Relaxed structures from a DFT study of EtCp adsorbed on Al/Co-terminated CoAl(110)

They can include metastable forms and reference structures, such as a clean host or a free molecule. Learned potentials proposed many of the starting structures, and made any amorphous part.

A slab (Al32C7Co32H9), relaxed in rev-vdW-DF2 with the first 32 atoms held:
80
Lattice="9.8332 0 0 -3.2777 9.2708 0 0 0 25" pbc="T T F"
Al 0 0 6
Co 2.458 0 6
Al 4.917 0 6
Co 7.375 0 6
Co -0.819 2.318 6
Al 1.639 2.318 6
Co 4.097 2.318 6
Al 6.555 2.318 6
Al -1.639 4.635 6
Co 0.819 4.635 6
Al 3.278 4.635 6
Co 5.736 4.635 6
Co -2.458 6.953 6
Al 0 6.953 6
Co 2.458 6.953 6
Al 4.917 6.953 6
Co 0.819 1.159 8.007
Al 3.278 1.159 8.007
Co 5.736 1.159 8.007
Al 8.194 1.159 8.007
Al 0 3.477 8.007
Co 2.458 3.477 8.007
Al 4.917 3.477 8.007
Co 7.375 3.477 8.007
Co -0.819 5.794 8.007
Al 1.639 5.794 8.007
Co 4.097 5.794 8.007
Al 6.555 5.794 8.007
Al -1.639 8.112 8.007
Co 0.819 8.112 8.007
Al 3.278 8.112 8.007
Co 5.736 8.112 8.007
Co 7.361 0.007 10.002
Al 1.63 2.324 10.015
Co 4.106 2.305 10.033
Al 6.554 2.315 10.04
Co 9.011 2.318 9.988
Al -1.639 4.636 10.004
Co 0.814 4.642 9.98
Al 3.284 4.642 9.992
Co 5.746 4.633 9.984
Co -2.456 6.944 9.982
Al 4.923 6.946 10.005
Al 0.001 6.954 10.039
Co 2.445 6.963 10.001
Co -0.805 9.268 10.038
Al 6.554 9.266 10.005
Al 4.914 0.001 10.074
Co 0.762 1.164 11.941
Co 2.452 3.544 11.903
Co 7.398 3.51 11.94
Co -0.848 5.764 11.942
Co 4.093 5.782 11.925
Co 5.738 8.104 11.923
Co 5.738 1.146 12.092
Al 3.198 1.227 12.11
Al 8.183 1.162 12.074
Al 0.004 3.49 12.108
Al 4.928 3.496 12.077
Al 1.63 5.798 12.087
Al -1.657 8.091 12.059
Co 0.828 8.107 12.092
Al 3.314 8.08 12.059
Al 6.537 5.8 12.155
C 5.858 0.243 13.971
C 4.974 1.384 14.027
C 1.724 8.285 13.971
C 0.347 8.716 14.039
C 3.56 0.927 14.165
H 0.779 1.374 14.174
H 6.825 0.238 14.482
H 5.281 2.313 14.518
H 2.068 7.375 14.471
H -0.412 8.093 14.52
H 2.755 2.674 15.096
C 1.219 1.157 15.177
C 2.68 1.579 15.211
H 1.084 0.08 15.358
H 0.623 1.708 15.92
H 3.096 1.339 16.213

A slab (Al32C7Co32H9), relaxed in rev-vdW-DF2 with the first 32 atoms held:
80
Lattice="9.8332 0 0 -3.2777 9.2708 0 0 0 25" pbc="T T F"
Al 0 0 6
Co 2.458 0 6
Al 4.917 0 6
Co 7.375 0 6
Co -0.819 2.318 6
Al 1.639 2.318 6
Co 4.097 2.318 6
Al 6.555 2.318 6
Al -1.639 4.635 6
Co 0.819 4.635 6
Al 3.278 4.635 6
Co 5.736 4.635 6
Co -2.458 6.953 6
Al 0 6.953 6
Co 2.458 6.953 6
Al 4.917 6.953 6
Co 0.819 1.159 8.007
Al 3.278 1.159 8.007
Co 5.736 1.159 8.007
Al 8.194 1.159 8.007
Al 0 3.477 8.007
Co 2.458 3.477 8.007
Al 4.917 3.477 8.007
Co 7.375 3.477 8.007
Co -0.819 5.794 8.007
Al 1.639 5.794 8.007
Co 4.097 5.794 8.007
Al 6.555 5.794 8.007
Al -1.639 8.112 8.007
Co 0.819 8.112 8.007
Al 3.278 8.112 8.007
Co 5.736 8.112 8.007
Co 2.445 0.009 10.006
Co 7.389 -0.001 10.009
Co -0.813 2.303 10.015
Co 4.089 2.32 9.989
Al 6.547 2.321 10.011
Al -1.635 4.639 9.992
Co 0.827 4.629 9.989
Al 3.279 4.634 10.012
Co 5.733 4.64 9.986
Al 0.012 6.946 10.013
Co 2.466 6.947 9.989
Al 4.918 6.954 10.044
Co 7.364 6.964 9.998
Al 1.64 9.269 9.996
Al 0.001 0.003 10.065
Al 1.636 2.31 10.055
Co 5.714 1.135 11.918
Co 7.394 3.505 11.906
Co -0.822 5.764 11.925
Co 4.086 5.76 11.949
Co 0.853 8.13 11.927
Co 2.489 3.5 11.951
Co 0.805 1.121 12.121
Al 3.29 1.165 12.102
Al 8.118 1.194 12.133
Al 0.025 3.47 12.079
Al 4.944 3.46 12.127
Al 1.627 5.805 12.142
Al 6.557 5.785 12.095
Al -1.562 8.068 12.05
Al 3.287 8.095 12.095
Co 5.756 8.117 12.067
C -2.748 9.034 13.88
C 5.735 8.47 14.088
C 0.478 1.196 14.181
H -1.884 8.449 14.238
H 8.526 3.544 14.407
C 8.205 0.314 14.589
H 1.334 1.727 14.604
H 5.616 7.487 14.552
C 8.959 1.47 14.684
H 7.163 0.219 14.895
H 6.367 2.507 15.157
C 8.523 2.79 15.228
C 7.145 2.792 15.883
H -0.537 3.144 15.935
H 6.898 3.795 16.257
H 7.1 2.09 16.729

A slab (Al32C7Co32H9), relaxed in rev-vdW-DF2 with the first 32 atoms held:
80
Lattice="9.8332 0 0 -3.2777 9.2708 0 0 0 25" pbc="T T F"
Al 0 0 6
Co 2.458 0 6
Al 4.917 0 6
Co 7.375 0 6
Co -0.819 2.318 6
Al 1.639 2.318 6
Co 4.097 2.318 6
Al 6.555 2.318 6
Al -1.639 4.635 6
Co 0.819 4.635 6
Al 3.278 4.635 6
Co 5.736 4.635 6
Co -2.458 6.953 6
Al 0 6.953 6
Co 2.458 6.953 6
Al 4.917 6.953 6
Co 0.819 1.159 8.007
Al 3.278 1.159 8.007
Co 5.736 1.159 8.007
Al 8.194 1.159 8.007
Al 0 3.477 8.007
Co 2.458 3.477 8.007
Al 4.917 3.477 8.007
Co 7.375 3.477 8.007
Co -0.819 5.794 8.007
Al 1.639 5.794 8.007
Co 4.097 5.794 8.007
Al 6.555 5.794 8.007
Al -1.639 8.112 8.007
Co 0.819 8.112 8.007
Al 3.278 8.112 8.007
Co 5.736 8.112 8.007
Co 2.455 0.005 9.986
Al 4.92 0.003 9.992
Co -0.812 2.312 9.989
Al 1.64 2.319 10.044
Co 4.087 2.329 9.998
Al 6.567 2.311 10.013
Al -1.638 4.633 9.996
Co 0.834 4.634 10.009
Co 5.722 4.644 10.006
Co 2.465 6.939 10.015
Al -0.009 6.956 10.011
Co 7.367 6.955 9.989
Al -3.277 9.269 10.012
Co 4.105 9.265 9.989
Al 3.278 4.638 10.065
Al 4.914 6.945 10.055
Co 0.808 1.125 11.948
Co 5.733 1.128 11.925
Co 7.408 3.494 11.927
Co -0.842 5.77 11.918
Co 0.838 8.14 11.906
Al 4.993 3.431 12.05
Co 5.766 8.136 11.952
Al 3.279 1.149 12.095
Al 8.182 1.169 12.142
Al 0.009 3.46 12.095
Co 2.478 3.482 12.067
Al 1.562 5.83 12.134
Co 4.082 5.756 12.121
Al 6.567 5.8 12.103
Al -1.612 8.096 12.127
Al 3.302 8.104 12.079
C 3.799 4.385 13.878
C 2.447 3.829 14.089
H 4.661 3.796 14.236
C 3.756 5.818 14.181
H 1.984 8.177 14.416
H 2.322 2.846 14.551
C 1.645 4.946 14.591
H 4.614 6.343 14.606
C 2.405 6.098 14.686
H 0.602 4.856 14.898
H -0.18 7.153 15.168
C 1.978 7.42 15.235
C 0.602 7.428 15.893
H 2.755 7.766 15.942
H 0.363 8.431 16.274
H 0.554 6.721 16.735

A slab (Al32C7Co32H9), relaxed in rev-vdW-DF2 with the first 32 atoms held:
80
Lattice="9.8332 0 0 -3.2777 9.2708 0 0 0 25" pbc="T T F"
Al 0 0 6
Co 2.458 0 6
Al 4.917 0 6
Co 7.375 0 6
Co -0.819 2.318 6
Al 1.639 2.318 6
Co 4.097 2.318 6
Al 6.555 2.318 6
Al -1.639 4.635 6
Co 0.819 4.635 6
Al 3.278 4.635 6
Co 5.736 4.635 6
Co -2.458 6.953 6
Al 0 6.953 6
Co 2.458 6.953 6
Al 4.917 6.953 6
Co 0.819 1.159 8.007
Al 3.278 1.159 8.007
Co 5.736 1.159 8.007
Al 8.194 1.159 8.007
Al 0 3.477 8.007
Co 2.458 3.477 8.007
Al 4.917 3.477 8.007
Co 7.375 3.477 8.007
Co -0.819 5.794 8.007
Al 1.639 5.794 8.007
Co 4.097 5.794 8.007
Al 6.555 5.794 8.007
Al -1.639 8.112 8.007
Co 0.819 8.112 8.007
Al 3.278 8.112 8.007
Co 5.736 8.112 8.007
Co 7.368 0.007 9.986
Al 9.824 0.009 10.012
Al 1.637 2.317 9.995
Co 4.102 2.312 9.989
Al 6.553 2.32 10.012
Co 9.005 2.322 9.988
Al -1.639 4.638 10.045
Co 0.812 4.646 10.006
Al 3.284 4.629 10.014
Co 5.74 4.635 9.989
Co -2.444 6.948 9.998
Co 2.444 6.954 10.015
Al 4.919 6.958 9.995
Co -0.805 9.26 10.006
Al 0.001 6.954 10.065
Al 1.633 9.267 10.053
Co 0.827 1.195 11.927
Co 2.44 3.444 11.918
Co 7.345 3.455 11.949
Co 4.118 5.823 11.921
Co 5.715 8.104 11.925
Co 5.75 1.198 11.951
Al 3.282 1.17 12.103
Al 8.21 1.154 12.142
Al -0.022 3.477 12.094
Al 4.89 3.495 12.132
Al 1.689 5.728 12.116
Co -0.823 5.814 12.07
Al 6.549 5.795 12.095
Co 0.795 8.082 12.117
Al 3.269 8.139 12.066
Al -1.7 8.169 12.052
C -0.383 7.371 13.891
C -0.475 5.911 14.096
H 3.779 6.395 14.22
C 0.99 7.79 14.179
H -1.214 7.999 14.25
H -1.363 5.476 14.562
C 0.848 5.509 14.576
H 1.214 8.775 14.591
C 1.699 6.599 14.66
H 1.11 4.494 14.877
C 3.12 6.561 15.116
H 3.54 8.705 15.166
H 3.274 5.668 15.744
C 3.596 7.826 15.827
H 4.646 7.721 16.137
H 2.991 8.035 16.722

A slab (Al32C7Co32H9), relaxed in rev-vdW-DF2 with the first 32 atoms held:
80
Lattice="9.8332 0 0 -3.2777 9.2708 0 0 0 25" pbc="T T F"
Al 0 0 6
Co 2.458 0 6
Al 4.917 0 6
Co 7.375 0 6
Co -0.819 2.318 6
Al 1.639 2.318 6
Co 4.097 2.318 6
Al 6.555 2.318 6
Al -1.639 4.635 6
Co 0.819 4.635 6
Al 3.278 4.635 6
Co 5.736 4.635 6
Co -2.458 6.953 6
Al 0 6.953 6
Co 2.458 6.953 6
Al 4.917 6.953 6
Co 0.819 1.159 8.007
Al 3.278 1.159 8.007
Co 5.736 1.159 8.007
Al 8.194 1.159 8.007
Al 0 3.477 8.007
Co 2.458 3.477 8.007
Al 4.917 3.477 8.007
Co 7.375 3.477 8.007
Co -0.819 5.794 8.007
Al 1.639 5.794 8.007
Co 4.097 5.794 8.007
Al 6.555 5.794 8.007
Al -1.639 8.112 8.007
Co 0.819 8.112 8.007
Al 3.278 8.112 8.007
Co 5.736 8.112 8.007
Al 0.003 0.001 10.046
Co 2.448 0.011 9.998
Co -0.807 2.315 10.007
Co 4.082 2.328 10.006
Al 6.555 2.316 9.995
Co 0.825 4.622 10.014
Co 5.728 4.638 9.989
Al 8.186 4.639 10.014
Co 2.467 6.949 9.986
Co -2.46 6.957 9.989
Al 0.004 6.957 9.995
Al 4.919 6.952 10.012
Al 1.651 9.265 10.012
Co 4.104 9.265 9.988
Al 1.638 2.319 10.064
Al 3.275 4.629 10.053
Co 5.767 1.178 11.927
Co 7.35 3.449 11.918
Co -0.799 5.823 11.919
Co 0.819 8.088 11.924
Co 5.726 8.077 11.949
Co 4.129 5.82 11.951
Al 3.351 1.117 12.051
Al 8.202 1.139 12.094
Co 0.841 1.163 12.072
Co 2.438 3.445 12.115
Al -0.079 3.503 12.116
Al 4.925 3.484 12.104
Al 1.667 5.794 12.066
Al 6.582 5.776 12.132
Al -1.637 8.104 12.094
Al 3.267 8.125 12.142
C 2.14 2.067 13.885
C 0.789 1.513 14.098
H 3.003 1.482 14.245
C 2.1 3.503 14.174
H -0.116 5.699 14.23
H 0.659 0.531 14.56
C -0.014 2.639 14.58
H 2.962 4.026 14.591
C 0.747 3.793 14.661
H 8.775 2.563 14.886
C 0.258 5.127 15.122
H 2.157 6.211 15.163
H -0.632 4.986 15.755
C 1.308 5.983 15.828
H 0.874 6.943 16.14
H 1.705 5.476 16.721
